Relaxed structures from a DFT study of SbI3 adsorbed on bare Cu(111)

They can include metastable forms and reference structures, such as a clean host or a free molecule. Learned potentials proposed many of the starting structures, and made any amorphous part.

A slab (64 Cu, 3 I and 1 Sb atoms), relaxed in r2SCAN+rVV10 with the first 32 atoms held:
68
Lattice="10.07 0 0 -5.035 8.7209 0 0 0 27" pbc="T T F"
Cu 0 1.454 5
Cu 2.518 1.454 5
Cu 5.035 1.454 5
Cu 7.553 1.454 5
Cu -1.259 3.634 5
Cu 1.259 3.634 5
Cu 3.776 3.634 5
Cu 6.294 3.634 5
Cu -2.518 5.814 5
Cu 0 5.814 5
Cu 2.518 5.814 5
Cu 5.035 5.814 5
Cu -3.776 7.994 5
Cu -1.259 7.994 5
Cu 1.259 7.994 5
Cu 3.776 7.994 5
Cu 1.259 0.727 7.056
Cu 3.776 0.727 7.056
Cu 6.294 0.727 7.056
Cu 8.811 0.727 7.056
Cu 0 2.907 7.056
Cu 2.518 2.907 7.056
Cu 5.035 2.907 7.056
Cu 7.553 2.907 7.056
Cu -1.259 5.087 7.056
Cu 1.259 5.087 7.056
Cu 3.776 5.087 7.056
Cu 6.294 5.087 7.056
Cu -2.518 7.267 7.056
Cu 0 7.267 7.056
Cu 2.518 7.267 7.056
Cu 5.035 7.267 7.056
Cu 2.481 0.01 9.107
Cu 5.003 0.024 9.119
Cu 7.538 0.018 9.111
Cu 10.046 0.009 9.127
Cu 1.247 2.178 9.077
Cu 3.753 2.188 9.12
Cu 6.269 2.199 9.099
Cu 8.779 2.199 9.114
Cu -0.027 4.372 9.066
Cu 2.499 4.389 9.098
Cu 5.021 4.383 9.116
Cu 7.534 4.37 9.117
Cu 3.733 6.545 9.124
Cu -1.29 6.578 9.075
Cu 1.251 6.554 9.099
Cu 6.262 6.559 9.133
Cu -0.032 1.493 11.132
Cu 7.542 1.473 11.142
Cu 1.27 3.606 11.07
Cu 3.743 3.66 11.106
Cu -2.535 5.831 11.135
Cu -0.06 5.905 11.072
Cu 1.225 8.018 11.104
Cu 2.488 1.488 11.161
Cu 5.005 1.48 11.163
Cu -1.277 3.661 11.179
Cu 6.279 3.678 11.158
Cu 5.005 5.82 11.154
Cu -3.822 8.013 11.178
Cu -1.286 8.015 11.154
Cu 3.735 8.032 11.152
Cu 2.423 5.807 11.269
Sb 0.22 4.53 13.113
I 2.548 0.058 13.379
I 6.308 2.197 13.375
I 3.89 6.664 13.391

A slab (64 Cu, 3 I and 1 Sb atoms), relaxed in r2SCAN+rVV10 with the first 32 atoms held:
68
Lattice="10.07 0 0 -5.035 8.7209 0 0 0 27" pbc="T T F"
Cu 0 1.454 5
Cu 2.518 1.454 5
Cu 5.035 1.454 5
Cu 7.553 1.454 5
Cu -1.259 3.634 5
Cu 1.259 3.634 5
Cu 3.776 3.634 5
Cu 6.294 3.634 5
Cu -2.518 5.814 5
Cu 0 5.814 5
Cu 2.518 5.814 5
Cu 5.035 5.814 5
Cu -3.776 7.994 5
Cu -1.259 7.994 5
Cu 1.259 7.994 5
Cu 3.776 7.994 5
Cu 1.259 0.727 7.056
Cu 3.776 0.727 7.056
Cu 6.294 0.727 7.056
Cu 8.811 0.727 7.056
Cu 0 2.907 7.056
Cu 2.518 2.907 7.056
Cu 5.035 2.907 7.056
Cu 7.553 2.907 7.056
Cu -1.259 5.087 7.056
Cu 1.259 5.087 7.056
Cu 3.776 5.087 7.056
Cu 6.294 5.087 7.056
Cu -2.518 7.267 7.056
Cu 0 7.267 7.056
Cu 2.518 7.267 7.056
Cu 5.035 7.267 7.056
Cu 2.515 0.007 9.095
Cu 5.007 0.023 9.123
Cu 7.505 0.005 9.095
Cu 10.046 0.03 9.097
Cu 1.224 2.191 9.11
Cu 3.757 2.196 9.096
Cu 6.265 2.197 9.101
Cu 8.806 2.187 9.116
Cu -0.028 4.383 9.115
Cu 2.491 4.366 9.137
Cu 5.007 4.375 9.105
Cu 7.525 4.361 9.144
Cu -1.282 6.548 9.111
Cu 1.234 6.547 9.112
Cu 3.758 6.549 9.081
Cu 6.267 6.547 9.078
Cu 2.488 1.463 11.094
Cu 7.511 1.466 11.095
Cu -2.578 5.837 11.139
Cu 2.505 5.834 11.139
Cu 4.997 5.816 11.148
Cu -3.747 8.024 11.078
Cu 3.673 8.026 11.085
Cu 4.999 1.461 11.157
Cu -1.314 3.638 11.156
Cu 1.241 3.642 11.15
Cu 3.721 3.651 11.156
Cu 6.268 3.658 11.169
Cu -0.033 5.805 11.165
Cu -1.307 8.015 11.165
Cu 1.232 8.018 11.166
Cu -0.032 1.391 11.264
Sb 5 7.484 13.108
I 4.976 2.926 13.384
I -0.014 3.072 13.385
I -0.03 7.322 13.378

A slab (64 Cu, 3 I and 1 Sb atoms), relaxed in r2SCAN+rVV10 with the first 32 atoms held:
68
Lattice="10.07 0 0 -5.035 8.7209 0 0 0 27" pbc="T T F"
Cu 0 1.45 5
Cu 2.52 1.45 5
Cu 5.04 1.45 5
Cu 7.55 1.45 5
Cu -1.26 3.63 5
Cu 1.26 3.63 5
Cu 3.78 3.63 5
Cu 6.29 3.63 5
Cu -2.52 5.81 5
Cu 0 5.81 5
Cu 2.52 5.81 5
Cu 5.04 5.81 5
Cu -3.78 7.99 5
Cu -1.26 7.99 5
Cu 1.26 7.99 5
Cu 3.78 7.99 5
Cu 1.26 0.73 7.06
Cu 3.78 0.73 7.06
Cu 6.29 0.73 7.06
Cu 8.81 0.73 7.06
Cu 0 2.91 7.06
Cu 2.52 2.91 7.06
Cu 5.04 2.91 7.06
Cu 7.55 2.91 7.06
Cu -1.26 5.09 7.06
Cu 1.26 5.09 7.06
Cu 3.78 5.09 7.06
Cu 6.29 5.09 7.06
Cu -2.52 7.27 7.06
Cu 0 7.27 7.06
Cu 2.52 7.27 7.06
Cu 5.04 7.27 7.06
Cu 2.48 0.028 9.098
Cu 5.013 0.029 9.102
Cu 7.515 0.028 9.102
Cu 10.043 0.024 9.103
Cu 1.231 2.201 9.098
Cu 3.748 2.193 9.132
Cu 6.26 2.196 9.108
Cu 8.762 2.198 9.102
Cu -0.034 4.389 9.096
Cu 2.483 4.382 9.091
Cu 5.002 4.38 9.093
Cu 7.52 4.39 9.106
Cu -1.29 6.555 9.1
Cu 1.216 6.577 9.13
Cu 3.743 6.564 9.094
Cu 6.271 6.57 9.131
Cu -0.057 1.497 11.11
Cu -1.3 3.652 11.107
Cu 1.218 3.667 11.119
Cu 3.726 3.682 11.129
Cu 6.239 3.678 11.107
Cu 2.487 5.829 11.125
Cu 4.977 5.833 11.134
Cu -1.302 8.019 11.062
Cu 3.738 8.007 11.107
Cu 2.467 1.502 11.164
Cu 4.969 1.508 11.164
Cu 7.534 1.499 11.165
Cu -2.58 5.833 11.168
Cu -0.029 5.83 11.161
Cu -3.837 8.012 11.166
Cu 1.226 7.992 11.163
I 6.191 0.723 13.375
I 1.626 0.507 13.57
I -1.296 5.688 13.586
Sb -1.669 7.868 15.344

A slab (64 Cu, 3 I and 1 Sb atoms), relaxed in rev-vdW-DF2 with the first 32 atoms held:
68
Lattice="10.204 0 0 -5.102 8.8369 0 0 0 27.3591" pbc="T T F"
Cu 0 1.473 5.066
Cu 2.551 1.473 5.066
Cu 5.102 1.473 5.066
Cu 7.653 1.473 5.066
Cu -1.276 3.682 5.066
Cu 1.276 3.682 5.066
Cu 3.826 3.682 5.066
Cu 6.378 3.682 5.066
Cu -2.551 5.891 5.066
Cu 0 5.891 5.066
Cu 2.551 5.891 5.066
Cu 5.102 5.891 5.066
Cu -3.826 8.1 5.066
Cu -1.276 8.1 5.066
Cu 1.276 8.1 5.066
Cu 3.826 8.1 5.066
Cu 1.276 0.737 7.15
Cu 3.826 0.737 7.15
Cu 6.378 0.737 7.15
Cu 8.928 0.737 7.15
Cu 0 2.946 7.15
Cu 2.551 2.946 7.15
Cu 5.102 2.946 7.15
Cu 7.653 2.946 7.15
Cu -1.276 5.155 7.15
Cu 1.276 5.155 7.15
Cu 3.826 5.155 7.15
Cu 6.378 5.155 7.15
Cu -2.551 7.364 7.15
Cu 0 7.364 7.15
Cu 2.552 7.364 7.15
Cu 5.102 7.364 7.15
Cu 2.528 0.016 9.225
Cu 7.628 0.018 9.23
Cu 1.258 2.219 9.226
Cu 3.806 2.224 9.202
Cu 6.353 2.223 9.197
Cu 8.9 2.222 9.23
Cu -2.559 4.447 9.244
Cu -0.024 4.418 9.22
Cu 2.509 4.442 9.246
Cu 5.079 4.429 9.202
Cu -1.306 6.645 9.211
Cu 1.263 6.649 9.22
Cu 3.809 6.638 9.226
Cu 6.352 6.639 9.225
Cu -0.029 8.83 9.244
Cu 10.177 0.015 9.265
Cu -0.03 5.909 11.218
Cu 5.067 1.44 11.259
Cu -0.033 1.477 11.304
Cu 2.552 1.504 11.278
Cu 7.589 1.51 11.284
Cu -1.315 3.712 11.313
Cu 1.249 3.71 11.317
Cu 3.746 3.729 11.268
Cu 6.388 3.729 11.259
Cu -2.581 5.901 11.31
Cu 2.514 5.9 11.317
Cu 5.075 5.875 11.278
Cu -3.873 8.127 11.293
Cu -1.299 8.122 11.31
Cu 1.229 8.12 11.313
Cu 3.806 8.127 11.304
Sb 5.068 2.965 13.276
I -2.603 7.394 13.543
I -0.044 2.942 13.553
I 2.532 7.403 13.552

A slab (64 Cu, 3 I and 1 Sb atoms), relaxed in vdW-DF2 with the first 32 atoms held:
68
Lattice="10.6168 0 0 -5.3084 9.1944 0 0 0 28.4661" pbc="T T F"
Cu 0 1.533 5.271
Cu 2.655 1.533 5.271
Cu 5.308 1.533 5.271
Cu 7.963 1.533 5.271
Cu -1.327 3.831 5.271
Cu 1.327 3.831 5.271
Cu 3.981 3.831 5.271
Cu 6.636 3.831 5.271
Cu -2.655 6.13 5.271
Cu 0 6.13 5.271
Cu 2.655 6.13 5.271
Cu 5.308 6.13 5.271
Cu -3.981 8.428 5.271
Cu -1.327 8.428 5.271
Cu 1.327 8.428 5.271
Cu 3.981 8.428 5.271
Cu 1.327 0.766 7.439
Cu 3.981 0.766 7.439
Cu 6.636 0.766 7.439
Cu 9.289 0.766 7.439
Cu 0 3.065 7.439
Cu 2.655 3.065 7.439
Cu 5.308 3.065 7.439
Cu 7.963 3.065 7.439
Cu -1.327 5.363 7.439
Cu 1.327 5.363 7.439
Cu 3.981 5.363 7.439
Cu 6.636 5.363 7.439
Cu -2.655 7.662 7.439
Cu 0 7.662 7.439
Cu 2.655 7.662 7.439
Cu 5.308 7.662 7.439
Cu 2.646 0.003 9.592
Cu 7.951 0.007 9.599
Cu 10.606 0.006 9.648
Cu 1.321 2.302 9.593
Cu 3.985 2.308 9.572
Cu 6.619 2.308 9.563
Cu 9.278 2.305 9.599
Cu -2.651 4.619 9.629
Cu -0.012 4.58 9.584
Cu 2.633 4.609 9.634
Cu 5.302 4.59 9.572
Cu -1.349 6.909 9.573
Cu 1.336 6.915 9.584
Cu 3.975 6.899 9.594
Cu 6.629 6.901 9.592
Cu -0.017 9.181 9.629
Cu -0.006 6.133 11.632
Cu 2.679 1.549 11.687
Cu 5.292 1.467 11.75
Cu 7.915 1.56 11.695
Cu 6.684 3.878 11.75
Cu 5.306 6.1 11.687
Cu -0.012 1.514 11.764
Cu -1.345 3.854 11.774
Cu 1.326 3.852 11.775
Cu 3.909 3.873 11.771
Cu -2.659 6.124 11.766
Cu 2.635 6.12 11.775
Cu -4.011 8.445 11.752
Cu -1.325 8.436 11.766
Cu 1.298 8.432 11.774
Cu 3.991 8.447 11.764
Sb 5.313 3.062 13.804
I -0.016 3.042 14.133
I -2.676 7.675 14.123
I 2.666 7.687 14.133

The free adsorbate (3 I and 1 Sb atoms), relaxed in rev-vdW-DF2:
4
pbc="F F F"
Sb -0.6 -0.15 0.728
I 1.748 1.177 1.269
I -1.523 1.326 -1.4
I 0.375 -2.354 -0.597

The free adsorbate (3 I and 1 Sb atoms), relaxed in vdW-DF2:
4
pbc="F F F"
Sb -0.604 -0.151 0.731
I 1.797 1.213 1.314
I -1.576 1.367 -1.436
I 0.383 -2.429 -0.608
